Relaxed structures: Fm-3m LiCl(100) on I4/mcm KInTe2(100)

10 cells of LiCl(100) on 2 of KInTe2(100), with [011] along [001]; the film is strained by +2.1% and −4.0% in the plane and +0.8% along its normal. The learned potential PET-MAD placed the film on the substrate, for up to three pairs of terminations. DFT then relaxed up to 6 Å on each side of the interface, with the rest of the substrate held and the rest of the film rigid, and the same atoms of each slab alone.

The interface (80 Cl, 24 In, 24 K, 80 Li and 48 Te atoms), relaxed in r2SCAN+rVV10:
256
Lattice="7.3357 0 0 0 17.2422 0 0 0 60.48" pbc="T T F"
Te 7.334 1.601 7.461
Te 3.667 7.028 7.466
Te 7.334 10.223 7.461
Te 3.667 15.649 7.466
In 1.832 0.004 8.899
In 5.503 0.004 8.899
In 1.832 8.625 8.899
In 5.503 8.625 8.899
K 1.837 4.316 9.178
K 5.497 4.314 9.179
K 1.837 12.937 9.178
K 5.497 12.935 9.179
Te 3.667 1.516 10.441
Te 7.334 7.109 10.441
Te 3.667 10.137 10.441
Te 7.334 15.73 10.441
Te -0.001 2.77 11.832
Te 3.67 5.85 11.832
Te -0.001 11.391 11.832
Te 3.67 14.471 11.832
K 1.834 0 13.334
K 5.502 0 13.334
In 1.834 4.311 13.334
In 5.502 4.311 13.334
K 1.834 8.621 13.334
K 5.502 8.621 13.334
In 1.834 12.932 13.334
In 5.502 12.932 13.334
Te 3.668 2.788 14.857
Te 0 5.833 14.857
Te 3.668 11.409 14.857
Te 0 14.454 14.857
Te 0 1.523 16.122
Te 3.668 7.098 16.122
Te 0 10.144 16.122
Te 3.668 15.72 16.122
In 1.834 0 17.645
In 5.502 0 17.645
K 1.834 4.311 17.645
K 5.502 4.311 17.645
In 1.834 8.621 17.645
In 5.502 8.621 17.645
K 1.834 12.932 17.645
K 5.502 12.932 17.645
Te 3.668 1.523 19.168
Te 0 7.098 19.168
Te 3.668 10.144 19.168
Te 0 15.72 19.168
Te 0 2.788 20.433
Te 3.668 5.833 20.433
Te 0 11.409 20.433
Te 3.668 14.454 20.433
K 1.834 0 21.955
K 5.502 0 21.955
In 1.834 4.311 21.955
In 5.502 4.311 21.955
K 1.834 8.621 21.955
K 5.502 8.621 21.955
In 1.834 12.932 21.955
In 5.502 12.932 21.955
Te 3.668 2.788 23.478
Te 0 5.833 23.478
Te 3.668 11.409 23.478
Te 0 14.454 23.478
Te 0 1.523 24.743
Te 3.668 7.098 24.743
Te 0 10.144 24.743
Te 3.668 15.72 24.743
In 1.834 0 26.266
In 5.502 0 26.266
K 1.834 4.311 26.266
K 5.502 4.311 26.266
In 1.834 8.621 26.266
In 5.502 8.621 26.266
K 1.834 12.932 26.266
K 5.502 12.932 26.266
Te 3.668 1.525 27.77
Te 0.002 7.1 27.783
Te 3.669 10.135 27.782
Te 0.003 15.714 27.77
Te 3.674 14.5 29.045
Te 0.012 2.76 29.104
Te 3.681 5.84 29.138
Te 0.003 11.377 29.083
K 1.837 8.622 30.532
K 5.505 8.626 30.542
K 1.827 17.238 30.527
K 5.515 17.228 30.483
In 1.845 4.282 30.636
In 5.518 4.282 30.639
In 1.847 12.948 30.56
In 5.501 12.95 30.56
Te 3.682 2.656 32.011
Te 3.674 11.425 32.044
Te 0.007 14.502 31.99
Te 0.012 5.866 32.062
Cl 1.838 0.413 34.87
Cl 5.529 0.412 34.882
Cl 1.887 7.353 34.988
Cl 5.487 7.355 34.988
Li 3.684 2.203 35.073
Cl 1.842 3.886 35.116
Cl 5.542 3.888 35.112
Li 0.023 5.573 35.096
Cl 1.807 10.757 35.088
Cl 5.565 10.756 35.087
Li 3.689 12.475 35.139
Cl 1.892 14.22 35.123
Cl 5.485 14.215 35.127
Li 0.024 2.155 35.218
Li 3.694 5.59 35.241
Li 0.016 12.543 35.22
Li 0.016 15.914 35.184
Li 3.676 15.951 35.244
Li 0.015 9.043 35.292
Li 3.685 9.065 35.28
Li 1.862 0.436 37.601
Li 5.52 0.44 37.581
Cl 0.022 2.132 37.635
Cl 3.689 2.139 37.601
Li 1.843 3.884 37.584
Li 5.522 3.882 37.588
Cl 0.022 5.618 37.627
Li 1.843 7.322 37.598
Li 5.519 7.317 37.598
Li 1.851 10.796 37.61
Li 5.523 10.787 37.604
Li 1.863 14.222 37.605
Li 5.511 14.21 37.607
Cl 0.022 15.969 37.626
Cl 3.689 5.612 37.654
Cl 0.02 9.037 37.673
Cl 3.688 9.046 37.665
Cl 0.022 12.504 37.667
Cl 3.687 12.491 37.655
Cl 3.686 15.973 37.652
Cl 1.854 0.432 40.185
Cl 5.522 0.432 40.185
Li 0.02 2.156 40.185
Li 3.688 2.156 40.185
Cl 1.854 3.88 40.185
Cl 5.522 3.88 40.185
Li 0.02 5.605 40.185
Li 3.688 5.605 40.185
Cl 1.854 7.329 40.185
Cl 5.522 7.329 40.185
Li 0.02 9.053 40.185
Li 3.688 9.053 40.185
Cl 1.854 10.777 40.185
Cl 5.522 10.777 40.185
Li 0.02 12.502 40.185
Li 3.688 12.502 40.185
Cl 1.854 14.226 40.185
Cl 5.522 14.226 40.185
Li 0.02 15.95 40.185
Li 3.688 15.95 40.185
Li 1.854 0.432 42.746
Li 5.522 0.432 42.746
Cl 0.02 2.156 42.746
Cl 3.688 2.156 42.746
Li 1.854 3.88 42.746
Li 5.522 3.88 42.746
Cl 0.02 5.605 42.746
Cl 3.688 5.605 42.746
Li 1.854 7.329 42.746
Li 5.522 7.329 42.746
Cl 0.02 9.053 42.746
Cl 3.688 9.053 42.746
Li 1.854 10.777 42.746
Li 5.522 10.777 42.746
Cl 0.02 12.502 42.746
Cl 3.688 12.502 42.746
Li 1.854 14.226 42.746
Li 5.522 14.226 42.746
Cl 0.02 15.95 42.746
Cl 3.688 15.95 42.746
Cl 1.854 0.432 45.307
Cl 5.522 0.432 45.307
Li 0.02 2.156 45.307
Li 3.688 2.156 45.307
Cl 1.854 3.88 45.307
Cl 5.522 3.88 45.307
Li 0.02 5.605 45.307
Li 3.688 5.605 45.307
Cl 1.854 7.329 45.307
Cl 5.522 7.329 45.307
Li 0.02 9.053 45.307
Li 3.688 9.053 45.307
Cl 1.854 10.777 45.307
Cl 5.522 10.777 45.307
Li 0.02 12.502 45.307
Li 3.688 12.502 45.307
Cl 1.854 14.226 45.307
Cl 5.522 14.226 45.307
Li 0.02 15.95 45.307
Li 3.688 15.95 45.307
Li 1.854 0.432 47.868
Li 5.522 0.432 47.868
Cl 0.02 2.156 47.868
Cl 3.688 2.156 47.868
Li 1.854 3.88 47.868
Li 5.522 3.88 47.868
Cl 0.02 5.605 47.868
Cl 3.688 5.605 47.868
Li 1.854 7.329 47.868
Li 5.522 7.329 47.868
Cl 0.02 9.053 47.868
Cl 3.688 9.053 47.868
Li 1.854 10.777 47.868
Li 5.522 10.777 47.868
Cl 0.02 12.502 47.868
Cl 3.688 12.502 47.868
Li 1.854 14.226 47.868
Li 5.522 14.226 47.868
Cl 0.02 15.95 47.868
Cl 3.688 15.95 47.868
Cl 1.853 0.43 50.401
Cl 5.521 0.43 50.401
Cl 1.853 3.879 50.401
Cl 5.521 3.879 50.401
Cl 1.853 7.327 50.401
Cl 5.521 7.327 50.401
Cl 1.853 10.776 50.401
Cl 5.521 10.776 50.401
Cl 1.853 14.224 50.401
Cl 5.521 14.224 50.401
Li 0.027 2.162 50.468
Li 3.695 2.162 50.468
Li 0.027 5.61 50.468
Li 3.695 5.61 50.468
Li 0.027 9.059 50.468
Li 3.695 9.059 50.468
Li 0.027 12.507 50.468
Li 3.695 12.507 50.468
Li 0.027 15.956 50.468
Li 3.695 15.956 50.468
Li 1.856 0.433 52.841
Li 5.524 0.433 52.841
Li 1.856 3.882 52.841
Li 5.524 3.882 52.841
Li 1.856 7.33 52.841
Li 5.524 7.33 52.841
Li 1.856 10.779 52.841
Li 5.524 10.779 52.841
Li 1.856 14.227 52.841
Li 5.524 14.227 52.841
Cl 0.022 2.153 53.019
Cl 3.69 2.153 53.019
Cl 0.022 5.602 53.019
Cl 3.69 5.602 53.019
Cl 0.022 9.05 53.019
Cl 3.69 9.05 53.019
Cl 0.022 12.499 53.019
Cl 3.69 12.499 53.019
Cl 0.022 15.947 53.019
Cl 3.69 15.947 53.019

The strained slab of Fm-3m LiCl(100) alone (80 Cl and 80 Li atoms), relaxed in r2SCAN+rVV10:
160
Lattice="7.3357 0 0 0 17.2422 0 0 0 32" pbc="T T F"
Cl 1.856 0.429 7.007
Cl 5.525 0.433 7.007
Cl 1.851 3.878 7.006
Cl 5.516 3.877 7.005
Cl 1.85 7.322 7.005
Cl 5.519 7.326 7.004
Cl 1.866 10.771 7.005
Cl 5.537 10.775 7.012
Cl 1.847 14.226 7.005
Cl 5.513 14.222 7.008
Li 0.018 2.156 7.196
Li 3.685 2.156 7.195
Li 0.021 5.603 7.192
Li 3.699 5.601 7.192
Li 3.674 9.049 7.194
Li 0.021 9.053 7.192
Li 0.015 12.5 7.196
Li 3.685 12.502 7.197
Li 0.02 15.95 7.192
Li 3.691 15.952 7.193
Li 1.855 0.432 9.546
Li 5.517 0.435 9.544
Li 1.851 3.883 9.544
Li 5.521 3.881 9.548
Li 1.848 7.33 9.545
Li 5.52 7.333 9.546
Li 1.855 10.774 9.548
Li 5.522 10.781 9.535
Li 1.845 14.231 9.541
Li 5.517 14.226 9.545
Cl 0.018 2.155 9.627
Cl 3.686 2.154 9.627
Cl 0.017 5.603 9.624
Cl 3.688 5.604 9.624
Cl 0.024 9.051 9.627
Cl 3.69 9.051 9.626
Cl 0.021 12.5 9.626
Cl 3.691 12.502 9.624
Cl 0.017 15.95 9.625
Cl 3.686 15.946 9.625
Cl 1.854 0.432 12.162
Cl 5.522 0.432 12.162
Li 0.02 2.156 12.162
Li 3.688 2.156 12.162
Cl 1.854 3.88 12.162
Cl 5.522 3.88 12.162
Li 0.02 5.605 12.162
Li 3.688 5.605 12.162
Cl 1.854 7.329 12.162
Cl 5.522 7.329 12.162
Li 0.02 9.053 12.162
Li 3.688 9.053 12.162
Cl 1.854 10.777 12.162
Cl 5.522 10.777 12.162
Li 0.02 12.502 12.162
Li 3.688 12.502 12.162
Cl 1.854 14.226 12.162
Cl 5.522 14.226 12.162
Li 0.02 15.95 12.162
Li 3.688 15.95 12.162
Li 1.854 0.432 14.723
Li 5.522 0.432 14.723
Cl 0.02 2.156 14.723
Cl 3.688 2.156 14.723
Li 1.854 3.88 14.723
Li 5.522 3.88 14.723
Cl 0.02 5.605 14.723
Cl 3.688 5.605 14.723
Li 1.854 7.329 14.723
Li 5.522 7.329 14.723
Cl 0.02 9.053 14.723
Cl 3.688 9.053 14.723
Li 1.854 10.777 14.723
Li 5.522 10.777 14.723
Cl 0.02 12.502 14.723
Cl 3.688 12.502 14.723
Li 1.854 14.226 14.723
Li 5.522 14.226 14.723
Cl 0.02 15.95 14.723
Cl 3.688 15.95 14.723
Cl 1.854 0.432 17.284
Cl 5.522 0.432 17.284
Li 0.02 2.156 17.284
Li 3.688 2.156 17.284
Cl 1.854 3.88 17.284
Cl 5.522 3.88 17.284
Li 0.02 5.605 17.284
Li 3.688 5.605 17.284
Cl 1.854 7.329 17.284
Cl 5.522 7.329 17.284
Li 0.02 9.053 17.284
Li 3.688 9.053 17.284
Cl 1.854 10.777 17.284
Cl 5.522 10.777 17.284
Li 0.02 12.502 17.284
Li 3.688 12.502 17.284
Cl 1.854 14.226 17.284
Cl 5.522 14.226 17.284
Li 0.02 15.95 17.284
Li 3.688 15.95 17.284
Li 1.854 0.432 19.845
Li 5.522 0.432 19.845
Cl 0.02 2.156 19.845
Cl 3.688 2.156 19.845
Li 1.854 3.88 19.845
Li 5.522 3.88 19.845
Cl 0.02 5.605 19.845
Cl 3.688 5.605 19.845
Li 1.854 7.329 19.845
Li 5.522 7.329 19.845
Cl 0.02 9.053 19.845
Cl 3.688 9.053 19.845
Li 1.854 10.777 19.845
Li 5.522 10.777 19.845
Cl 0.02 12.502 19.845
Cl 3.688 12.502 19.845
Li 1.854 14.226 19.845
Li 5.522 14.226 19.845
Cl 0.02 15.95 19.845
Cl 3.688 15.95 19.845
Cl 1.853 0.43 22.378
Cl 5.521 0.43 22.378
Li 0.027 2.162 22.445
Li 3.695 2.162 22.445
Cl 1.853 3.879 22.378
Cl 5.521 3.879 22.378
Li 0.027 5.61 22.445
Li 3.695 5.61 22.445
Cl 1.853 7.327 22.378
Cl 5.521 7.327 22.378
Li 0.027 9.059 22.445
Li 3.695 9.059 22.445
Cl 1.853 10.776 22.378
Cl 5.521 10.776 22.378
Li 0.027 12.507 22.445
Li 3.695 12.507 22.445
Cl 1.853 14.224 22.378
Cl 5.521 14.224 22.378
Li 0.027 15.956 22.445
Li 3.695 15.956 22.445
Li 1.856 0.433 24.818
Li 5.524 0.433 24.818
Li 1.856 3.882 24.818
Li 5.524 3.882 24.818
Li 1.856 7.33 24.818
Li 5.524 7.33 24.818
Li 1.856 10.779 24.818
Li 5.524 10.779 24.818
Li 1.856 14.227 24.818
Li 5.524 14.227 24.818
Cl 0.022 2.153 24.996
Cl 3.69 2.153 24.996
Cl 0.022 5.602 24.996
Cl 3.69 5.602 24.996
Cl 0.022 9.05 24.996
Cl 3.69 9.05 24.996
Cl 0.022 12.499 24.996
Cl 3.69 12.499 24.996
Cl 0.022 15.947 24.996
Cl 3.69 15.947 24.996
